Relaxed surfaces of ZnSbCdAs (P21/c)

Miller indices refer to the conventional cell with roughly a = 8.1 Å, b = 6.1 Å, c = 7.8 Å, beta = 94.0°. A slab's termination, or an adsorbate's site, needn't be the most stable one. Unless it was free, the lattice is the bulk crystal's, which may come from another functional.

A (100) slab (8 As, 8 Cd, 8 Sb and 8 Zn atoms), relaxed in r2SCAN with the first 16 atoms held:
32
Lattice="6.1645 0 0 0 7.8416 0 0 0 28.5092" pbc="T T F"
Cd 2.821 2.333 11.19
Cd 0.262 6.254 11.19
As 5.37 3.85 11.479
As 3.876 7.77 11.479
As 0.794 2.859 13.036
As 2.288 6.779 13.036
Cd 5.903 0.454 13.325
Cd 3.344 4.375 13.325
Zn 2.863 0.061 15.184
Zn 0.22 3.982 15.184
Sb 3.978 2.494 15.398
Sb 5.269 6.415 15.398
Sb 2.186 3.836 17.111
Sb 0.896 7.757 17.111
Zn 5.945 2.349 17.325
Zn 3.302 6.269 17.325
Sb 3.997 3.015 7.215
Sb 5.25 6.936 7.215
Zn 3.221 0.688 7.988
Zn 6.026 4.609 7.988
Sb 0.844 0.263 9.102
Sb 2.239 4.184 9.102
Zn 5.669 2.498 9.39
Zn 3.578 6.419 9.39
Cd 2.521 1.804 19.204
Cd 0.562 5.725 19.204
As 5.396 3.495 19.468
As 3.851 7.416 19.468
Cd 0.005 0.224 20.682
Cd 3.077 4.144 20.682
As 0.74 2.635 21.196
As 2.342 6.555 21.196

A (010) slab (8 As, 8 Cd, 8 Sb and 8 Zn atoms), relaxed in r2SCAN:
32
Lattice="7.8416 0 0 -0.3778 7.9943 0 0 0 25.4185" pbc="T T F"
Sb 6.817 6.967 6.894
As 4.233 3.251 7.037
Cd 0.874 5.355 8.074
Zn 2.991 1.573 8.222
Cd 6.419 2.901 8.439
Zn 4.834 6.638 8.569
Sb 0.533 0.773 8.792
As 3.294 4.691 8.79
Sb 4.602 0.726 10.238
As 7.143 4.719 10.402
Cd 2.73 2.955 10.928
Zn 0.381 6.953 10.912
Zn 7 1.072 11.355
Cd 4.735 5.088 11.453
As 0.308 3.17 11.993
Sb 2.813 7.126 12.087
Sb 6.734 7.126 13.331
As 4.228 3.17 13.426
Cd 0.814 5.088 13.966
Zn 3.079 1.072 14.064
Cd 6.651 2.955 14.49
Zn 4.302 6.953 14.507
As 3.222 4.719 15.016
Sb 0.681 0.726 15.181
Sb 4.454 0.773 16.627
As 7.215 4.691 16.628
Zn 0.914 6.638 16.85
Cd 2.498 2.901 16.98
Zn 6.912 1.573 17.196
Cd 4.795 5.355 17.345
As 0.312 3.251 18.382
Sb 2.896 6.967 18.524

A (11-1) slab (12 As, 12 Cd, 12 Sb and 12 Zn atoms), relaxed in r2SCAN:
48
Lattice="9.9746 0 0 -4.1068 9.2297 0 0 0 27.3033" pbc="T T F"
As 4.124 7.225 8.143
Cd 1.932 5.798 8.203
Sb 2.356 2.974 8.54
Cd 6.35 5.963 8.47
Sb 6.113 1.151 8.702
Zn 8.554 0.299 8.791
Zn 3.565 0.637 8.867
As -1.796 7.796 9.278
As -0.1 6.148 9.765
Sb 0.209 1.915 10.047
Sb 6.175 3.609 10.034
Zn -1.254 4.12 10.501
Zn 3.487 4.268 10.606
As 3.955 6.802 10.617
Cd 7.095 0.223 11.324
Cd 6.458 6.957 11.532
Cd 1.98 0.303 11.643
Cd 1.246 7.091 11.807
Zn 5.01 2.899 12.45
As 4.507 0.453 12.455
Zn -0.225 2.994 12.687
Sb -1.561 5.418 12.946
Sb 2.363 3.566 13.056
As 8.483 1.018 13.499
As -3.773 8.67 13.804
Sb 2.346 6.122 14.247
Sb 6.271 4.27 14.358
Zn 4.935 6.695 14.617
As 4.31 0.006 14.848
Zn -0.3 6.789 14.854
Cd 3.463 2.597 15.496
Cd 6.836 0.156 15.66
Cd 8.227 2.732 15.771
Cd 1.722 0.236 15.979
As 0.755 2.886 16.687
Zn 1.222 5.42 16.697
Zn 5.964 5.568 16.803
Sb -1.465 6.08 17.269
Sb 4.501 7.773 17.257
As 4.81 3.541 17.538
As 6.506 1.892 18.025
Zn 1.145 9.051 18.436
Zn 0.262 0.16 18.512
Sb -1.403 8.537 18.601
Cd -1.64 3.726 18.833
Sb 2.353 6.714 18.764
Cd 2.778 3.89 19.1
As 0.586 2.463 19.16

A (110) slab (12 As, 12 Cd, 12 Sb and 12 Zn atoms), relaxed in r2SCAN with the first 20 atoms held:
48
Lattice="7.8416 0 0 -0.3778 10.0951 0 0 0 29.3323" pbc="T T F"
Zn 4.36 1.585 11.746
As 6.779 8.715 12.072
As -0.071 6.513 12.379
Zn 2.726 3.548 12.705
Cd 4.375 8.3 13.084
Sb 0.293 2.698 13.458
As 3.85 5.6 13.562
Zn 0.061 10.066 13.839
Cd 6.254 4.727 14.221
Sb 4.214 1.91 14.48
Sb 2.494 9.554 14.852
Cd 0.454 6.737 15.111
Zn 6.647 1.398 15.494
As 2.859 5.863 15.77
Sb 6.415 8.766 15.874
Cd 2.333 3.164 16.248
Zn 3.982 7.916 16.628
As 6.779 4.951 16.953
As -0.071 2.748 17.261
Zn 2.349 9.879 17.587
Sb -0.016 6.329 7.898
Zn 2.327 7.216 8.431
Cd 4.694 1.61 8.56
As 3.812 9.152 8.642
As 7.372 1.734 8.734
Zn 0.549 3.958 8.896
Cd 6.165 8.169 9.316
Sb 4.167 5.682 9.501
Sb 2.878 3.262 9.982
Cd 0.892 0.093 10.298
Zn 6.696 5.453 10.415
As 2.976 9.56 10.923
Sb 6.587 2.83 11.069
Cd 2.362 6.762 11.411
Cd 4.346 4.702 17.921
Sb 0.121 8.633 18.263
As 3.732 1.904 18.41
Zn 0.012 6.01 18.918
Cd 6.194 1.276 19.035
Sb 3.83 8.202 19.35
Sb 2.541 5.782 19.831
Cd 0.544 3.295 20.016
Zn 6.159 7.506 20.436
As 7.178 9.73 20.598
As 2.896 2.312 20.69
Cd 2.014 9.853 20.772
Zn 4.382 4.248 20.901
Sb 6.725 5.135 21.434

A (111) slab (12 As, 12 Cd, 12 Sb and 12 Zn atoms), relaxed in r2SCAN:
48
Lattice="9.9746 0 0 3.5128 9.4717 0 0 0 26.6469" pbc="T T F"
Sb 5.738 4.394 7.516
Zn 3.642 5.94 8.044
Zn 7.111 6.347 8.319
As 3.641 8.444 8.414
Cd 6.765 1.702 8.591
As 4.219 0.818 8.747
Cd 1.598 1.189 8.673
Sb 9.638 3.259 8.863
Sb 11.667 5.105 9.501
As 7.676 8.099 9.78
As 11.856 9.409 9.869
Cd 10.141 7.32 10.002
Sb 5.774 4.424 10.474
Cd 4.788 7.237 10.494
Zn 4.632 1.924 10.942
Zn 9.496 1.751 11.18
Zn 8.408 4.186 11.215
Zn 3.038 4.113 11.533
Sb 2.086 1.554 11.925
Cd 6.742 8.444 12.405
As 9.63 5.949 12.556
Cd 11.302 8.203 12.619
As 3.873 7.585 13.014
Sb 5.922 0.846 13.124
Sb 8.169 2.503 13.523
As 3.756 5.236 13.633
Cd 6.301 4.617 14.028
As 7.973 6.871 14.091
Cd 10.861 4.377 14.242
Sb 2.03 1.795 14.722
Zn 4.59 8.708 15.114
Zn 9.196 8.634 15.432
Zn 4.594 1.598 15.467
Zn 9.459 1.424 15.705
Cd 2.84 5.584 16.153
Sb 11.83 8.396 16.172
Cd 7.462 5.5 16.645
As 5.747 3.411 16.777
As 9.928 4.721 16.867
Sb 5.937 7.716 17.146
Sb 4.453 0.09 17.784
As 9.871 2.531 17.9
Cd 2.518 2.16 17.974
Cd 7.325 1.646 18.056
As 3.988 4.377 18.233
Zn 10.492 6.473 18.328
Zn 3.987 6.881 18.603
Sb 11.866 8.427 19.13
